Relaxed point defects in AuInO2 (R-3m)

Each is one defect in a periodic cell, named by the atoms that it adds and removes. Nearby atoms may have rearranged, and its site needn't be the most stable one. Unless it was free, the lattice is the bulk crystal's, which may come from another functional.

In in place of one O atom (Au16In17O31, charge +3), loosely relaxed in r2SCAN:
64
Lattice="6.639 -3.833 -6.1827 0 7.666 -6.1827 6.639 3.833 6.1827" pbc="T T T"
In 6.639 -0.006 -9.231
In 3.301 5.76 -9.225
In 9.958 5.766 -9.245
O 6.639 1.994 -8.283
O 8.262 4.768 -8.255
O 5.005 4.791 -8.247
In 0.789 6.848 -6.36
Au 8.285 -0.964 -6.156
Au 3.335 1.936 -6.174
Au 6.64 1.982 -6.209
Au 4.994 4.786 -6.18
Au 8.278 4.776 -6.195
Au 9.842 7.641 -6.16
Au 6.62 7.658 -6.171
Au 4.908 -0.737 -6.139
Au 5.771 -3.156 -5.218
O 6.639 1.935 -4.161
O 8.306 4.79 -4.156
O 11.651 4.804 -4.152
O 4.913 -0.865 -4.089
O 8.302 -0.939 -4.111
O 3.323 1.939 -4.133
O 10.018 1.907 -4.097
O 1.684 4.752 -4.103
O 4.968 4.792 -4.131
O 6.626 7.622 -4.139
O 3.301 7.663 -4.121
O 9.872 7.682 -4.113
In 4.988 1.022 -3.058
In 8.316 0.998 -3.109
In 6.649 3.836 -3.098
In 9.963 3.83 -3.117
In 4.997 6.69 -3.056
In 8.27 6.668 -3.074
In 11.553 6.694 -3.08
In 6.65 -1.802 -2.996
In 11.641 0.949 -2.984
In 3.342 3.818 -3.021
In 1.748 6.664 -2.966
O 8.31 2.892 -2.051
O 5.002 8.633 -2.055
O 3.315 0.029 -2.004
O 9.946 -0.002 -2.004
O 6.646 0.073 -2.019
O 1.653 2.858 -2.014
O 5 2.894 -2.006
O 11.615 2.924 -1.989
O 3.366 5.735 -1.987
O 6.643 5.728 -2.006
O 9.954 5.739 -2.031
O 8.288 8.586 -2.009
Au 3.363 0.062 0.023
Au 4.964 2.907 0.03
Au 8.333 2.862 -0.016
Au 6.625 5.71 0.041
Au 8.396 8.286 0.035
Au 5.04 8.632 -0.018
Au 3.382 5.742 0.056
O 8.33 2.858 2.031
O 4.948 2.906 2.064
O 6.613 5.743 2.09
In 6.628 1.894 2.945
In 8.301 4.796 3.04
O 6.727 3.733 4.15

In in place of one O atom (Au16In17O31, charge +2, atomic moments summing to 0.8 μB), loosely relaxed in r2SCAN:
64
Lattice="6.639 -3.833 -6.1827 0 7.666 -6.1827 6.639 3.833 6.1827" pbc="T T T"
Au 7.152 4.335 -11.412
In 6.645 0.001 -9.216
In 4.939 2.853 -9.174
In 3.342 5.757 -9.239
O 6.683 2 -8.251
O 5.024 4.774 -8.221
O 8.325 4.787 -8.232
Au 9.823 1.733 -6.172
Au 6.665 1.984 -6.194
Au 4.994 4.801 -6.166
Au 8.37 4.787 -6.181
Au 6.654 7.628 -6.169
Au 5.014 -0.998 -6.138
Au 8.312 -0.888 -6.128
Au 3.364 7.651 -6.146
O 6.646 1.928 -4.15
O 1.636 4.775 -4.168
O 4.989 -0.946 -4.097
O 8.342 -0.877 -4.089
O 3.263 1.895 -4.098
O 9.953 1.889 -4.126
O 4.977 4.826 -4.128
O 8.337 4.79 -4.133
O 6.66 7.586 -4.141
O 3.416 7.662 -4.104
O 9.994 7.666 -4.118
O 11.635 4.806 -4.028
In 4.967 0.983 -3.105
In 3.314 3.823 -3.131
In 6.643 3.845 -3.126
In 1.707 6.712 -3.143
In 8.31 6.691 -3.064
In 6.66 -1.837 -2.99
In 1.634 0.932 -2.969
In 8.298 1.004 -3.037
In 9.974 3.826 -3.037
In 5.004 6.707 -2.983
O 4.98 2.889 -2.084
O 8.287 8.637 -2.077
O 5.064 8.753 -2.082
O 3.331 -0.004 -1.997
O 9.973 0.005 -2.009
O 6.634 0.055 -2.013
O 11.636 2.833 -1.997
O 1.66 2.891 -1.987
O 8.298 2.907 -2.03
O 3.278 5.699 -2.034
O 6.662 5.722 -1.996
O 9.934 5.754 -1.98
In 5.781 10.155 -0.339
Au 4.951 2.891 -0.059
Au 9.979 0.015 0.022
Au 8.361 2.927 0.001
Au 6.681 5.69 0.05
Au 8.243 8.612 -0.036
Au 9.907 5.75 0.053
Au 4.7 7.774 0.076
O 4.958 2.902 1.968
O 8.378 2.913 2.032
O 6.668 5.736 2.095
In 6.678 1.908 2.831
In 3.346 1.934 3.073
In 4.996 4.777 3.087
O 6.582 3.695 4.15

In in place of one Au atom (Au15In17O32, charge +2), loosely relaxed in r2SCAN:
64
Lattice="6.639 -3.833 -6.1827 0 7.666 -6.1827 6.639 3.833 6.1827" pbc="T T T"
O 6.658 3.874 -10.387
In 8.292 2.867 -9.24
In 6.63 5.755 -9.169
O 6.618 1.929 -8.242
O 4.958 4.764 -8.234
O 8.308 4.79 -8.226
Au 5.035 -1.052 -6.173
Au 8.315 -0.87 -6.184
Au 6.63 1.93 -6.19
Au 4.951 4.766 -6.19
Au 8.31 4.783 -6.177
Au 3.226 7.637 -6.198
Au 9.972 7.643 -6.19
O 3.331 1.911 -4.159
O 4.972 4.791 -4.151
O 3.285 7.659 -4.162
O 9.948 7.658 -4.153
O 4.996 -0.985 -4.134
O 8.283 -0.947 -4.142
O 6.639 1.908 -4.143
O 9.952 1.898 -4.135
O 1.647 4.8 -4.141
O 8.294 4.779 -4.138
O 11.613 4.773 -4.147
O 6.626 7.669 -4.126
In 4.978 0.96 -3.096
In 8.293 0.969 -3.059
In 3.325 3.833 -3.119
In 6.634 3.827 -3.093
In 9.953 3.824 -3.094
In 4.974 6.697 -3.092
In 8.288 6.691 -3.093
In 11.609 6.701 -3.135
In 3.322 9.58 -3.09
In 6.634 9.572 -3.058
In 9.945 9.563 -3.101
O 3.29 -0.005 -2.052
O 9.967 5.74 -2.061
O 6.623 0.015 -2.023
O 9.964 -0.009 -2.044
O 11.638 2.847 -2.027
O 1.658 2.876 -2.045
O 4.965 2.869 -2.043
O 8.301 2.878 -2.038
O 3.311 5.731 -2.043
O 6.628 5.736 -2.048
O 4.962 8.61 -2.047
O 8.294 8.615 -2.035
Au 6.605 0.016 0.021
In 0.385 0.561 0.002
Au 4.978 2.865 0.005
Au 8.301 2.86 0.002
Au 3.3 5.693 0.003
Au 6.628 5.735 -0.01
Au 9.98 5.722 -0.023
Au 4.966 8.594 -0.006
Au 8.27 8.635 0.003
O 8.283 2.851 2.047
O 6.629 5.75 2.036
O 4.992 2.866 2.059
In 8.303 4.789 2.989
In 4.976 4.781 3.073
In 6.631 7.67 3.073
O 6.666 3.866 4.206

In in place of one Au atom (Au15In17O32, charge +1, atomic moments summing to 0.9 μB), loosely relaxed in r2SCAN:
64
Lattice="6.639 -3.833 -6.1827 0 7.666 -6.1827 6.639 3.833 6.1827" pbc="T T T"
O 6.646 3.856 -10.339
In 9.956 5.747 -9.265
In 8.285 2.868 -9.237
In 6.63 5.748 -9.172
O 6.62 1.911 -8.228
O 4.951 4.771 -8.218
O 8.31 4.789 -8.208
Au 5.028 -1.036 -6.176
Au 8.333 -0.846 -6.18
Au 6.636 1.909 -6.18
Au 4.955 4.778 -6.179
Au 8.313 4.789 -6.166
Au 3.243 7.639 -6.193
Au 9.971 7.651 -6.185
O 3.331 1.909 -4.166
O 4.996 -0.985 -4.128
O 8.284 -0.947 -4.116
O 6.64 1.905 -4.134
O 9.947 1.899 -4.138
O 1.648 4.804 -4.147
O 4.975 4.79 -4.141
O 8.293 4.779 -4.129
O 11.614 4.775 -4.147
O 3.29 7.657 -4.144
O 6.624 7.666 -4.127
O 9.95 7.656 -4.146
In 4.974 0.952 -3.097
In 8.295 0.96 -3.057
In 3.317 3.831 -3.124
In 6.633 3.825 -3.091
In 9.958 3.823 -3.096
In 4.969 6.701 -3.088
In 8.29 6.696 -3.093
In 11.614 6.701 -3.12
In 6.631 9.577 -3.074
In 9.948 9.568 -3.1
O 3.291 -0.002 -2.06
O 1.664 2.879 -2.063
O 4.963 2.868 -2.053
O 6.629 5.74 -2.055
O 9.964 5.74 -2.062
O 6.62 0.014 -2.018
O 9.971 -0.004 -2.04
O 8.301 2.876 -2.044
O 11.63 2.851 -2.041
O 3.31 5.731 -2.043
O 4.966 8.614 -2.044
O 8.292 8.618 -2.045
Au 6.608 0.016 0.021
In 0.376 0.553 -0.001
Au 4.966 2.856 -0.007
Au 8.304 2.856 -0.007
Au 3.301 5.702 0.001
Au 9.981 5.723 -0.025
Au 6.63 5.752 -0.018
Au 4.975 8.607 -0.004
Au 8.281 8.632 -0.005
O 8.291 2.847 2.032
O 4.975 2.857 2.04
O 6.627 5.755 2.022
In 8.297 4.786 2.992
In 4.978 4.778 3.062
In 6.634 7.666 3.072
O 6.651 3.849 4.153
